Relaxed point defects in CdZn4Te5 (P3m1)

Each is one defect in a periodic cell, named by the atoms that it adds and removes. Nearby atoms may have rearranged, and its site needn't be the most stable one. Unless it was free, the lattice is the bulk crystal's, which may come from another functional.

Ag in place of one Cd atom (AgCd7Te40Zn32, charge -1), relaxed in r2SCAN+rVV10:
80
Lattice="8.68 0 0 4.34 7.5171 0 0 0 35.9829" pbc="T T T"
Cd 4.383 0.064 0.045
Cd 2.214 3.816 0.045
Cd 0.04 0.057 0.052
Cd 6.555 3.82 0.055
Te 6.488 3.742 2.823
Te 10.823 3.728 2.812
Te 8.648 7.504 2.811
Te 12.987 7.49 2.804
Zn 4.304 2.474 3.724
Zn 8.641 2.465 3.728
Zn 6.472 6.233 3.728
Zn 10.791 6.218 3.708
Te 8.717 2.385 6.307
Te 4.391 2.576 6.322
Te 10.906 6.313 6.283
Te 6.435 6.397 6.303
Cd 6.666 3.882 7.342
Cd 4.369 0.016 7.372
Cd 10.817 3.809 7.376
Ag 12.996 7.514 7.642
Te 6.508 3.738 10.206
Te 10.831 3.736 10.221
Te 8.669 7.482 10.218
Te 4.329 7.489 10.318
Zn 4.325 2.469 11.04
Zn 8.652 2.464 11.089
Zn 6.483 6.222 11.091
Zn 10.839 6.23 11.088
Te 4.359 2.523 13.729
Te 8.701 2.532 13.764
Te 6.542 6.279 13.764
Te 10.864 6.279 13.763
Zn 0.033 0.027 14.593
Zn 4.373 0.035 14.613
Zn 2.204 3.785 14.611
Zn 6.535 3.783 14.61
Te 2.172 3.744 17.275
Te 6.507 3.747 17.274
Te 4.338 7.504 17.264
Te 8.679 7.51 17.277
Zn 4.332 2.483 18.145
Zn 8.67 2.478 18.133
Zn 6.498 6.242 18.134
Zn 10.841 6.24 18.134
Te 4.344 2.508 20.795
Te 8.684 2.508 20.787
Te 6.513 6.267 20.788
Te 10.853 6.267 20.788
Zn 0.013 0.012 21.663
Zn 4.353 0.011 21.665
Zn 2.182 3.771 21.664
Zn 6.524 3.772 21.664
Te 2.159 3.738 24.305
Te 6.501 3.738 24.305
Te 4.33 7.496 24.303
Te 8.67 7.496 24.306
Zn 4.321 2.472 25.183
Zn 8.661 2.471 25.184
Zn 6.49 6.231 25.184
Zn 10.831 6.231 25.184
Te 4.343 2.51 27.813
Te 8.683 2.51 27.813
Te 6.513 6.268 27.813
Te 10.853 6.268 27.813
Zn 0.015 0.015 28.705
Zn 4.355 0.015 28.705
Zn 2.185 3.774 28.705
Zn 6.525 3.774 28.705
Te 6.485 3.743 31.324
Te 10.823 3.743 31.326
Te 8.654 7.501 31.325
Te 12.995 7.502 31.325
Zn 4.301 2.477 32.212
Zn 8.64 2.476 32.218
Zn 6.471 6.235 32.217
Zn 10.811 6.235 32.215
Te 8.704 2.546 34.817
Te 4.369 2.552 34.812
Te 6.535 6.307 34.817
Te 10.873 6.305 34.814

Ag in place of one Cd atom (AgCd17Te90Zn72, charge +1), relaxed in r2SCAN+rVV10:
180
Lattice="13.02 0 0 6.51 11.2757 0 0 0 35.9829" pbc="T T T"
Cd 4.35 0.038 0.012
Cd 8.695 0.04 0.004
Cd 13.035 0.037 0.008
Cd 6.527 3.797 0.006
Cd 10.868 3.795 0.008
Cd 15.203 3.793 0.013
Cd 8.696 7.556 0.006
Cd 13.036 7.556 0.006
Cd 17.378 7.555 0.005
Te 6.462 3.729 2.804
Te 10.804 3.729 2.8
Te 15.144 3.731 2.81
Te 8.633 7.487 2.799
Te 12.976 7.492 2.803
Te 17.313 7.489 2.801
Te 10.803 11.248 2.809
Te 15.14 11.249 2.802
Te 19.487 11.249 2.794
Zn 4.288 2.472 3.67
Zn 8.628 2.473 3.665
Zn 12.964 2.475 3.694
Zn 6.457 6.23 3.664
Zn 10.796 6.229 3.664
Zn 15.137 6.233 3.668
Zn 8.627 9.98 3.69
Zn 12.967 9.99 3.668
Zn 17.308 9.991 3.663
Te 13.025 2.406 6.292
Te 4.338 2.522 6.295
Te 8.684 2.539 6.29
Te 6.516 6.289 6.29
Te 10.856 6.281 6.287
Te 15.205 6.279 6.297
Te 8.594 10.08 6.29
Te 13.022 10.059 6.297
Te 17.407 10.084 6.272
Cd 4.297 0.016 7.479
Cd 8.725 0.043 7.481
Cd 6.524 3.798 7.491
Cd 10.929 3.769 7.463
Cd 15.16 3.753 7.474
Cd 13.038 7.549 7.482
Cd 8.714 7.589 7.47
Cd 17.389 7.59 7.475
Ag 19.5 11.26 7.562
Te 6.495 3.729 10.268
Te 10.842 3.729 10.257
Te 15.17 3.727 10.261
Te 8.667 7.496 10.262
Te 13.008 7.49 10.266
Te 17.348 7.5 10.259
Te 10.825 11.24 10.262
Te 15.182 11.247 10.262
Te 19.512 11.252 10.254
Zn 12.991 2.441 11.15
Zn 4.315 2.465 11.136
Zn 8.67 2.471 11.136
Zn 6.495 6.233 11.134
Zn 10.823 6.223 11.139
Zn 15.178 6.227 11.137
Zn 8.616 9.998 11.149
Zn 12.999 9.99 11.139
Zn 17.367 10.003 11.151
Te 4.359 2.518 13.767
Te 8.701 2.519 13.766
Te 13.038 2.522 13.78
Te 6.529 6.278 13.766
Te 10.869 6.276 13.77
Te 15.211 6.277 13.767
Te 8.702 10.031 13.78
Te 13.039 10.037 13.768
Te 17.375 10.035 13.78
Zn 0.027 0.018 14.648
Zn 2.194 3.776 14.65
Zn 6.536 3.777 14.645
Zn 13.045 7.534 14.646
Zn 4.364 0.018 14.651
Zn 8.705 0.02 14.651
Zn 10.877 3.777 14.652
Zn 4.366 7.535 14.651
Zn 8.707 7.534 14.652
Te 2.169 3.743 17.282
Te 6.508 3.744 17.278
Te 10.848 3.743 17.284
Te 4.338 7.5 17.283
Te 8.679 7.5 17.284
Te 13.018 7.501 17.278
Te 6.508 11.259 17.283
Te 10.85 11.261 17.283
Te 15.187 11.262 17.282
Zn 4.336 2.484 18.155
Zn 8.675 2.484 18.155
Zn 13.016 2.482 18.154
Zn 6.506 6.241 18.155
Zn 10.846 6.241 18.155
Zn 15.185 6.242 18.155
Zn 8.675 10 18.154
Zn 13.016 10 18.155
Zn 17.355 10 18.154
Te 4.34 2.505 20.794
Te 8.679 2.505 20.793
Te 13.02 2.504 20.793
Te 6.51 6.263 20.794
Te 10.85 6.263 20.794
Te 15.189 6.263 20.793
Te 8.679 10.022 20.793
Te 13.02 10.021 20.793
Te 17.36 10.022 20.793
Zn 0.002 0.002 21.662
Zn 4.342 0.002 21.661
Zn 8.682 0.002 21.662
Zn 2.172 3.76 21.661
Zn 6.512 3.76 21.662
Zn 10.852 3.76 21.661
Zn 4.342 7.519 21.661
Zn 8.682 7.519 21.662
Zn 13.022 7.519 21.662
Te 2.161 3.739 24.303
Te 6.501 3.739 24.304
Te 10.841 3.739 24.303
Te 4.331 7.497 24.303
Te 8.671 7.497 24.303
Te 13.011 7.497 24.303
Te 6.501 11.256 24.303
Te 10.841 11.256 24.303
Te 15.181 11.256 24.303
Zn 4.328 2.481 25.164
Zn 8.669 2.481 25.164
Zn 13.009 2.481 25.164
Zn 6.498 6.24 25.164
Zn 10.839 6.24 25.164
Zn 15.179 6.24 25.164
Zn 8.669 9.998 25.164
Zn 13.009 9.998 25.164
Zn 17.349 9.998 25.164
Te 4.338 2.507 27.81
Te 8.678 2.507 27.81
Te 13.018 2.507 27.81
Te 6.508 6.265 27.81
Te 10.848 6.265 27.81
Te 15.188 6.265 27.81
Te 8.678 10.024 27.81
Te 13.017 10.023 27.81
Te 17.358 10.024 27.81
Zn 4.341 0.004 28.672
Zn 8.681 0.004 28.671
Zn 13.021 0.004 28.672
Zn 6.51 3.763 28.673
Zn 10.851 3.763 28.672
Zn 15.191 3.763 28.672
Zn 8.681 7.521 28.672
Zn 13.021 7.521 28.672
Zn 17.361 7.521 28.672
Te 6.479 3.742 31.322
Te 10.821 3.742 31.321
Te 15.16 3.743 31.322
Te 8.65 7.501 31.321
Te 12.991 7.501 31.322
Te 17.33 7.501 31.322
Te 10.82 11.259 31.322
Te 15.16 11.259 31.321
Te 19.5 11.259 31.321
Zn 4.304 2.484 32.173
Zn 8.646 2.485 32.17
Zn 12.985 2.485 32.171
Zn 6.475 6.243 32.17
Zn 10.815 6.243 32.171
Zn 15.155 6.243 32.173
Zn 8.644 10.001 32.171
Zn 12.985 10.002 32.172
Zn 17.325 10.002 32.17
Te 4.347 2.536 34.812
Te 8.689 2.537 34.807
Te 13.029 2.534 34.807
Te 6.519 6.295 34.806
Te 10.859 6.294 34.809
Te 15.198 6.292 34.812
Te 8.686 10.054 34.807
Te 13.023 10.056 34.811
Te 17.367 10.054 34.807

Ag in place of one Cd atom (AgCd17Te90Zn72, atomic moments summing to 0.7 μB), relaxed in r2SCAN+rVV10:
180
Lattice="13.02 0 0 6.51 11.2757 0 0 0 35.9829" pbc="T T T"
Cd 0.019 0.03 0.009
Cd 4.358 0.034 0.011
Cd 8.702 0.033 0.005
Cd 2.187 3.787 0.015
Cd 6.531 3.794 0.006
Cd 4.365 7.548 0.004
Cd 8.706 7.552 -0.003
Cd 13.047 7.551 0
Te 6.499 3.736 2.808
Te 10.842 3.739 2.796
Te 15.173 3.735 2.815
Te 4.338 7.494 2.804
Te 8.675 7.496 2.797
Te 13.018 7.497 2.803
Te 6.509 11.256 2.798
Te 10.839 11.254 2.811
Te 15.182 11.257 2.806
Zn 4.326 2.481 3.667
Zn 8.672 2.484 3.664
Zn 12.997 2.484 3.701
Zn 6.508 6.237 3.67
Zn 10.842 6.24 3.659
Zn 15.186 6.239 3.666
Zn 8.673 9.985 3.694
Zn 13.008 9.999 3.66
Zn 17.354 9.998 3.659
Te 13.033 2.413 6.302
Te 4.36 2.529 6.295
Te 8.712 2.538 6.294
Te 6.567 6.29 6.3
Te 10.897 6.29 6.29
Te 15.245 6.283 6.298
Te 8.612 10.088 6.298
Te 13.04 10.062 6.295
Te 17.429 10.073 6.277
Cd 4.322 0.021 7.458
Cd 8.744 0.032 7.459
Cd 6.544 3.788 7.479
Cd 10.932 3.779 7.452
Cd 15.175 3.756 7.453
Cd 4.41 7.581 7.466
Cd 8.754 7.597 7.458
Cd 13.082 7.555 7.46
Ag 19.52 11.269 7.574
Te 2.169 3.74 10.255
Te 6.512 3.743 10.271
Te 10.861 3.74 10.255
Te 4.347 7.518 10.263
Te 8.689 7.511 10.26
Te 13.026 7.5 10.261
Te 6.515 11.268 10.265
Te 10.847 11.255 10.257
Te 15.201 11.257 10.259
Zn 4.334 2.478 11.12
Zn 8.686 2.483 11.121
Zn 13.018 2.465 11.142
Zn 10.847 6.238 11.124
Zn 15.196 6.239 11.121
Zn 6.512 6.255 11.119
Zn 8.648 10.018 11.139
Zn 13.021 10.007 11.121
Zn 17.392 10.032 11.148
Te 4.366 2.516 13.762
Te 8.708 2.518 13.764
Te 13.047 2.522 13.783
Te 6.538 6.278 13.764
Te 10.879 6.276 13.766
Te 15.218 6.275 13.763
Te 8.709 10.032 13.781
Te 13.047 10.038 13.762
Te 17.382 10.034 13.786
Zn 0.03 0.016 14.644
Zn 4.37 0.015 14.642
Zn 8.707 0.017 14.646
Zn 2.201 3.774 14.643
Zn 6.539 3.774 14.634
Zn 10.879 3.775 14.644
Zn 4.37 7.53 14.643
Zn 8.712 7.531 14.644
Zn 13.051 7.534 14.637
Te 2.174 3.751 17.283
Te 6.512 3.751 17.277
Te 10.851 3.752 17.284
Te 4.343 7.508 17.283
Te 8.682 7.508 17.284
Te 13.024 7.51 17.279
Te 6.512 11.267 17.287
Te 10.853 11.269 17.282
Te 15.191 11.27 17.285
Zn 4.34 2.496 18.154
Zn 8.678 2.497 18.155
Zn 13.019 2.493 18.152
Zn 6.509 6.251 18.154
Zn 10.85 6.254 18.154
Zn 15.19 6.252 18.154
Zn 8.68 10.011 18.152
Zn 13.019 10.011 18.154
Zn 17.359 10.011 18.152
Te 4.341 2.504 20.794
Te 8.68 2.504 20.795
Te 13.021 2.505 20.793
Te 6.511 6.262 20.795
Te 10.852 6.263 20.794
Te 15.19 6.262 20.794
Te 8.682 10.021 20.793
Te 13.021 10.02 20.794
Te 17.36 10.021 20.793
Zn 0.001 0 21.663
Zn 4.341 0 21.664
Zn 8.681 0 21.664
Zn 2.171 3.758 21.664
Zn 6.511 3.758 21.666
Zn 10.851 3.758 21.664
Zn 4.341 7.517 21.664
Zn 8.682 7.517 21.664
Zn 13.021 7.517 21.666
Te 2.168 3.742 24.303
Te 6.508 3.742 24.304
Te 10.848 3.742 24.303
Te 4.338 7.501 24.303
Te 8.678 7.501 24.302
Te 13.018 7.501 24.304
Te 6.508 11.259 24.302
Te 10.848 11.259 24.303
Te 15.188 11.26 24.302
Zn 4.337 2.486 25.17
Zn 8.677 2.486 25.171
Zn 13.017 2.485 25.17
Zn 6.507 6.245 25.171
Zn 10.847 6.244 25.171
Zn 15.187 6.244 25.171
Zn 8.677 10.003 25.171
Zn 13.017 10.003 25.171
Zn 17.357 10.003 25.17
Te 4.339 2.504 27.808
Te 8.679 2.504 27.809
Te 13.02 2.504 27.809
Te 6.51 6.263 27.809
Te 10.85 6.263 27.809
Te 15.19 6.263 27.809
Te 8.679 10.022 27.809
Te 13.019 10.022 27.809
Te 17.36 10.021 27.809
Zn 0 0.001 28.682
Zn 4.341 0.001 28.682
Zn 8.681 0 28.682
Zn 2.171 3.759 28.682
Zn 6.51 3.759 28.682
Zn 10.851 3.759 28.682
Zn 4.34 7.518 28.682
Zn 8.681 7.518 28.681
Zn 13.021 7.518 28.682
Te 6.494 3.751 31.321
Te 10.835 3.752 31.32
Te 15.176 3.752 31.321
Te 8.666 7.511 31.32
Te 13.007 7.511 31.321
Te 17.345 7.51 31.321
Te 10.836 11.27 31.321
Te 15.175 11.269 31.321
Te 19.515 11.268 31.321
Zn 4.323 2.497 32.184
Zn 8.663 2.497 32.179
Zn 13.004 2.497 32.178
Zn 6.494 6.256 32.178
Zn 10.834 6.256 32.179
Zn 15.174 6.255 32.181
Zn 8.664 10.014 32.179
Zn 13.003 10.015 32.181
Zn 17.343 10.014 32.18
Te 4.354 2.534 34.816
Te 8.693 2.532 34.809
Te 13.039 2.528 34.807
Te 6.528 6.291 34.808
Te 10.871 6.291 34.809
Te 15.209 6.285 34.813
Te 17.373 10.047 34.81
Te 8.695 10.053 34.809
Te 13.033 10.053 34.813
Cd 10.875 3.787 35.978

Na in place of one Cd atom (Cd7NaTe40Zn32, charge -1), relaxed in r2SCAN+rVV10:
80
Lattice="8.68 0 0 4.34 7.5171 0 0 0 35.9829" pbc="T T T"
Cd 4.383 0.008 0.071
Cd 2.175 3.7 0.09
Cd 6.582 3.721 0.132
Cd 4.377 7.437 0.051
Te 4.271 7.341 2.803
Te 8.631 7.459 2.849
Te 2.112 3.613 2.861
Te 6.545 3.641 2.907
Zn 10.732 6.103 3.75
Zn 4.313 2.437 3.774
Zn 6.464 6.167 3.757
Zn 8.675 2.278 3.858
Te 10.827 6.236 6.323
Te 6.366 6.482 6.337
Te 8.741 1.799 6.417
Te 4.424 2.687 6.367
Cd 7.058 3.894 6.997
Cd 10.573 3.638 7.235
Cd 4.361 0.103 7.362
Na 4.338 5.411 8.229
Te 6.527 3.904 10.101
Te 4.333 0.108 10.214
Te 8.682 0.185 10.16
Te 10.84 3.905 10.166
Zn 4.351 2.626 10.988
Zn 8.647 2.634 11.068
Zn 6.443 6.395 11.061
Zn 10.894 6.437 11.055
Te 4.361 2.65 13.687
Te 8.695 2.663 13.734
Te 6.531 6.405 13.737
Te 10.866 6.403 13.733
Zn 4.367 0.158 14.576
Zn 8.706 0.153 14.568
Zn 6.523 3.911 14.586
Zn 10.888 3.906 14.58
Te 4.33 0.09 17.247
Te 8.669 0.088 17.244
Te 10.845 3.842 17.249
Te 6.498 3.844 17.253
Zn 4.32 2.579 18.125
Zn 8.661 2.578 18.115
Zn 6.488 6.341 18.114
Zn 10.829 6.339 18.114
Te 4.345 2.57 20.782
Te 8.685 2.57 20.775
Te 6.515 6.33 20.774
Te 10.856 6.329 20.774
Zn 4.355 0.069 21.657
Zn 8.695 0.071 21.656
Zn 6.525 3.831 21.657
Zn 10.862 3.831 21.657
Te 4.326 0.005 24.304
Te 8.666 0.005 24.303
Te 6.499 3.765 24.304
Te 10.835 3.765 24.304
Zn 4.316 2.499 25.188
Zn 8.656 2.497 25.193
Zn 6.485 6.258 25.193
Zn 10.825 6.258 25.194
Te 4.343 2.502 27.823
Te 8.683 2.496 27.828
Te 6.514 6.262 27.828
Te 10.85 6.259 27.829
Zn 4.352 0.008 28.726
Zn 2.183 3.76 28.721
Zn 6.524 3.763 28.716
Zn 4.351 7.516 28.727
Te 2.146 3.701 31.345
Te 6.487 3.702 31.34
Te 4.318 7.454 31.35
Te 8.656 7.468 31.35
Zn 8.642 2.434 32.236
Zn 6.479 6.189 32.247
Zn 10.809 6.192 32.243
Zn 4.306 2.443 32.252
Te 8.688 2.422 34.839
Te 6.557 6.198 34.85
Te 10.848 6.194 34.845
Te 4.37 2.504 34.857

Na in place of one Cd atom (Cd7NaTe40Zn32, charge +1), relaxed in r2SCAN+rVV10:
80
Lattice="8.68 0 0 4.34 7.5171 0 0 0 35.9829" pbc="T T T"
Na 7.794 0.893 0.134
Cd 6.33 4.432 0.134
Cd 8.608 7.3 0.055
Cd 2.633 3.111 0.22
Te 4.394 7.33 2.722
Te 6.54 3.665 2.807
Te 8.752 7.344 2.837
Te 2.188 3.56 2.881
Zn 8.663 2.22 3.718
Zn 4.377 2.342 3.717
Zn 10.965 6.134 3.711
Zn 6.512 6.15 3.766
Te 4.471 2.416 6.308
Te 8.741 2.488 6.299
Te 10.931 6.154 6.306
Te 6.567 6.262 6.343
Cd 2.305 3.663 7.502
Cd 6.604 3.764 7.521
Cd 8.802 7.448 7.524
Cd 4.378 7.516 7.496
Te 2.197 3.696 10.278
Te 6.532 3.721 10.292
Te 4.356 7.477 10.276
Te 8.714 7.466 10.295
Zn 4.356 2.447 11.165
Zn 8.688 2.449 11.16
Zn 6.516 6.222 11.157
Zn 10.87 6.194 11.157
Te 4.387 2.512 13.786
Te 8.723 2.517 13.783
Te 6.551 6.28 13.781
Te 10.897 6.266 13.781
Zn 0.047 0.023 14.654
Zn 4.396 0.015 14.652
Zn 2.223 3.774 14.656
Zn 6.56 3.784 14.652
Te 2.169 3.752 17.287
Te 6.507 3.754 17.285
Te 8.68 7.511 17.285
Te 13.016 7.514 17.286
Zn 4.328 2.49 18.148
Zn 8.667 2.493 18.144
Zn 10.838 6.247 18.146
Zn 6.496 6.25 18.141
Te 4.327 2.518 20.792
Te 8.665 2.525 20.787
Te 6.493 6.283 20.784
Te 10.838 6.274 20.79
Zn 4.334 0.019 21.637
Zn 8.67 0.029 21.635
Zn 6.502 3.788 21.638
Zn 10.842 3.779 21.65
Te 8.619 0.018 24.289
Te 6.458 3.778 24.292
Te 10.801 3.76 24.307
Te 8.627 7.512 24.292
Zn 4.291 2.491 25.124
Zn 8.609 2.509 25.145
Zn 6.433 6.276 25.14
Zn 10.792 6.264 25.138
Te 4.34 2.509 27.787
Te 8.622 2.565 27.816
Te 6.427 6.35 27.809
Te 10.814 6.299 27.807
Zn 4.295 0.017 28.643
Zn 10.855 3.779 28.552
Zn 6.465 3.86 28.636
Zn 8.609 0.082 28.701
Te 2.194 3.695 31.218
Te 6.394 3.916 31.318
Te 8.608 7.467 31.32
Te 8.549 0.111 31.402
Zn 4.347 2.448 32.123
Zn 8.601 2.672 32.06
Zn 10.77 6.184 32.086
Zn 6.387 6.376 32.341
Te 8.746 3.575 34.663
Te 4.879 2.259 34.775
Te 10.715 5.641 34.769
Te 6.017 6.937 34.907

Na in place of one Cd atom (Cd7NaTe40Zn32, atomic moments summing to 0.6 μB), relaxed in r2SCAN+rVV10:
80
Lattice="8.68 0 0 4.34 7.5171 0 0 0 35.9829" pbc="T T T"
Cd 4.382 0.012 0.032
Cd 4.374 7.451 0.015
Cd 2.172 3.71 0.061
Cd 6.569 3.723 0.084
Te 4.282 7.36 2.793
Te 8.617 7.474 2.832
Te 6.529 3.64 2.885
Te 10.772 3.638 2.859
Zn 4.293 2.447 3.728
Zn 10.745 6.143 3.686
Zn 6.464 6.153 3.724
Zn 8.648 2.306 3.83
Te 4.361 2.721 6.339
Te 10.823 6.323 6.291
Te 6.472 6.384 6.327
Te 8.782 1.798 6.394
Cd 7.035 3.801 7.165
Cd 10.566 3.708 7.34
Cd 4.379 0.181 7.457
Na 4.356 5.416 8.286
Te 8.67 0.202 10.133
Te 6.532 3.894 10.116
Te 4.326 0.103 10.246
Te 10.837 3.914 10.192
Zn 4.347 2.617 11.035
Zn 8.645 2.614 11.127
Zn 6.403 6.401 11.092
Zn 10.907 6.451 11.102
Te 4.364 2.653 13.693
Te 8.697 2.656 13.749
Te 6.532 6.402 13.733
Te 10.868 6.403 13.74
Zn 8.712 0.145 14.599
Zn 4.369 0.159 14.597
Zn 6.529 3.913 14.614
Zn 10.891 3.908 14.605
Te 4.33 0.09 17.243
Te 8.671 0.084 17.245
Te 10.848 3.841 17.247
Te 6.502 3.843 17.253
Zn 4.322 2.577 18.132
Zn 8.664 2.576 18.123
Zn 6.49 6.339 18.123
Zn 10.828 6.337 18.12
Te 4.352 2.573 20.775
Te 8.692 2.574 20.769
Te 6.523 6.333 20.769
Te 10.862 6.332 20.766
Zn 8.702 0.074 21.647
Zn 6.533 3.834 21.65
Zn 10.871 3.834 21.65
Zn 4.363 0.073 21.651
Te 4.327 0.007 24.295
Te 8.667 0.007 24.292
Te 6.497 3.766 24.294
Te 10.836 3.766 24.294
Zn 4.315 2.5 25.17
Zn 8.656 2.5 25.171
Zn 6.486 6.259 25.17
Zn 10.827 6.26 25.173
Te 4.339 2.502 27.814
Te 8.68 2.499 27.816
Te 6.51 6.261 27.814
Te 10.849 6.261 27.817
Zn 0.008 0.001 28.696
Zn 4.348 0.005 28.694
Zn 2.178 3.761 28.691
Zn 6.519 3.763 28.689
Te 2.141 3.702 31.334
Te 6.482 3.703 31.332
Te 4.314 7.456 31.339
Te 8.653 7.468 31.339
Zn 4.301 2.444 32.211
Zn 8.639 2.436 32.2
Zn 6.476 6.193 32.213
Zn 10.808 6.194 32.208
Te 8.687 2.436 34.83
Te 4.36 2.509 34.845
Te 6.552 6.205 34.842
Te 10.848 6.2 34.836
